Relaxed surfaces of Y3FeO6 (Cmc21)

Miller indices refer to the conventional cell with roughly a = 8.8 Å, b = 11.1 Å, c = 5.4 Å. A slab's termination, or an adsorbate's site, needn't be the most stable one. Unless it was free, the lattice is the bulk crystal's, which may come from another functional.

A (110) slab (4 Fe, 24 O and 12 Y atoms, net moment 20 μB), relaxed in r2SCAN with the first 16 atoms held:
40
Lattice="5.4281 0 0 0 7.0885 0 0 0 28.5789" pbc="T T F"
O 4.479 1.727 11.831
O 1.765 2.012 12.059
Y 2.997 0.151 12.228
O 1.979 5.216 12.796
Fe 0.12 5.421 12.96
O 4.565 3.932 13.558
Y 0.283 1.976 13.684
O 4.702 6.748 14.018
O 1.988 0.34 14.561
Y 2.997 5.112 14.895
O 1.85 3.156 15.021
Fe 2.834 1.668 15.619
O 4.693 1.873 15.783
Y 0.283 6.938 16.351
O 4.479 5.076 16.52
O 1.765 5.362 16.748
O 2.012 5.568 7.855
O 1.906 1.651 8.111
Y 2.811 3.57 8.15
Fe 2.765 0.06 8.591
O 4.577 0.204 8.942
O 4.491 3.561 9.426
Y 0.331 5.483 9.516
O 1.725 3.756 9.959
Y 0.505 1.816 10.065
O 1.816 6.98 10.294
O 4.542 5.639 11.403
Y 3.247 3.627 11.579
Y 0.533 3.462 17
O 1.828 1.45 17.176
O 4.53 0.108 18.285
Y 3.219 5.272 18.514
O 4.439 3.333 18.62
Y 3.045 1.605 19.063
O 1.777 3.527 19.153
O 1.863 6.884 19.637
Fe 0.051 7.028 19.988
Y 0.097 3.518 20.429
O 4.62 5.437 20.468
O 4.726 1.52 20.723

A (221) slab (8 Fe, 48 O and 24 Y atoms, net moment 38.1 μB), relaxed in r2SCAN with the first 35 atoms held:
80
Lattice="7.0885 0 0 1.5783 12.869 0 0 0 26.5283" pbc="T T F"
O 4.735 7.954 11.103
Fe 3.246 9.105 11.126
Y 1.729 2.843 11.16
O 6.655 10.977 11.25
Y 3.555 5.914 11.39
O 1.918 7.823 11.565
Y 5.024 12.506 11.611
Y 6.691 8.854 11.825
Y 5.221 2.687 11.874
Fe 6.999 5.387 11.912
O 3.451 10.761 11.987
Y 8.516 11.926 12.054
O 1.416 0.836 12.176
O 3.305 3.88 12.291
O 5.362 0.52 12.515
O 7.251 3.707 12.721
O 6.794 6.868 13.049
O 1.238 9.821 13.48
O 3.59 6.292 13.556
O 5.511 9.458 13.794
Fe 1.668 0.815 14.041
O 4.735 12.533 14.018
Y 1.729 7.422 14.075
O 5.076 2.687 14.165
Y 3.555 10.493 14.304
Y 3.446 4.216 14.526
O 1.918 12.402 14.48
Y 5.112 0.564 14.74
Y 5.221 7.266 14.789
Fe 6.999 9.966 14.827
O 1.873 2.471 14.901
Y 6.938 3.636 14.969
O 1.416 5.415 15.091
O 3.305 8.459 15.205
O 5.362 5.099 15.43
O 1.53 0.47 7.832
O 5.174 9.917 7.817
O 5.429 0.282 8.063
O 4.735 3.414 8.133
O 6.726 6.353 8.338
Y 3.431 11.161 8.376
Y 3.531 1.426 8.481
Fe 3.274 4.514 8.497
O 1.865 3.336 8.803
Y 5.121 7.925 8.754
Fe 7.049 0.76 8.852
Y 6.633 4.216 8.904
O 3.437 6.329 8.98
Y 6.735 11.036 9.017
Y 1.396 7.259 9.297
O 2.905 9.117 9.258
O 4.91 12.123 9.467
O 6.978 8.805 9.627
O 1.712 11.895 9.738
O 6.786 2.23 10.097
O 3.587 1.697 10.624
O 1.286 5.33 10.639
O 5.535 4.874 10.834
O 7.197 8.275 15.608
O 6.774 11.435 15.947
O 3.59 10.88 16.415
O 6.731 1.55 16.465
O 3.928 1.216 16.682
O 3.135 4.261 16.967
Fe 1.644 5.455 16.987
Y 1.738 11.937 17.122
Y 1.904 2.218 17.184
O 7.385 4.162 17.268
O 5.128 7.157 17.282
Y 3.405 8.811 17.449
Y 5.191 4.973 17.555
Y 5.152 11.845 17.634
Fe 5.369 1.553 17.801
O 1.725 7.084 17.837
Y 7.001 8.505 17.808
O 1.531 9.926 17.957
O 1.774 0.26 18.051
O 5.258 9.773 18.319
O 7.119 12.797 18.415
O 5.081 3.033 18.614

A (131) slab (8 Fe, 48 O and 24 Y atoms, net moment 38.5 μB), relaxed in r2SCAN with the first 33 atoms held:
80
Lattice="8.9281 0 0 -1.0747 10.3163 0 0 0 26.4342" pbc="T T F"
Fe 4.952 8.649 11.136
O -0.054 7.354 11.182
Y 7.531 1.465 11.355
O 5.281 1.756 11.449
O 4.554 6.894 11.687
Y 2.143 7.147 11.691
Y 8.011 5.4 12.021
Y 3.391 0.469 12.089
Fe 4.697 3.408 12.133
O 1.352 5.067 12.11
O 0.938 1.144 12.246
O 5.919 9.728 12.33
Y -0.783 9.034 12.47
O 5.99 4.521 12.917
O 1.369 8.931 12.91
O 3.128 2.8 13.01
O 7.199 7.204 13.424
O 7.547 2.026 13.662
O 2.776 6.643 13.838
Y 5.003 6.416 13.861
Fe 0.399 1.532 14.023
O 4.321 0.238 14.069
Y 1.903 4.665 14.242
O -0.347 4.956 14.336
Y 6.518 0.031 14.578
O 7.854 10.094 14.574
Y 2.384 8.6 14.908
Y 6.692 3.669 14.976
Fe 7.997 6.608 15.02
O 4.652 8.267 14.997
O 4.239 4.343 15.133
O 1.366 2.612 15.217
Y 3.592 1.918 15.357
O 0.194 0.638 7.558
O 5.046 0.316 7.972
O -0.257 6.022 7.951
Y 7.229 0.058 8.276
O 5.544 4.11 8.343
Fe 1.468 5.592 8.453
O 0.843 8.899 8.664
Y 2.954 8.872 8.66
O 1.186 3.838 8.889
Y 7.768 4.045 8.853
Fe 1.254 0.319 8.997
Y 4.721 2.239 9.132
O 6.931 1.896 9.248
O 2.837 6.683 9.164
Y 7.972 7.61 9.259
O 5.498 8.276 9.259
Y 4.841 5.735 9.608
O 2.667 1.293 9.914
O 6.973 5.755 10.075
O 7.593 9.969 10.108
O 3.859 3.998 10.554
O 3.181 9.155 10.807
Y 1.673 3.2 10.937
O 8.352 3.452 10.958
O 0.409 7.716 15.74
O 5.768 1.788 15.767
O 6.401 5.95 15.771
O 2.731 0.058 16.359
O 1.923 5.254 16.492
O 6.102 9.834 16.69
Y -0.597 9.672 16.896
Fe 3.689 4.684 16.957
O 7.426 3.49 17.066
Y 5.222 7.853 17.077
O 2.982 8.043 17.243
O 3.153 2.966 17.406
Y 0.872 3.262 17.445
Y 6.721 1.376 17.692
O 7.485 7.494 17.748
Y 1.008 6.887 17.76
O -0.006 1.285 17.873
Fe 2.43 9.705 17.942
Y 6.994 5.386 18.034
O 4.812 5.757 18.026
O 4.995 0.161 18.443
O 0.912 9.025 18.543
O 0.16 5.073 18.613
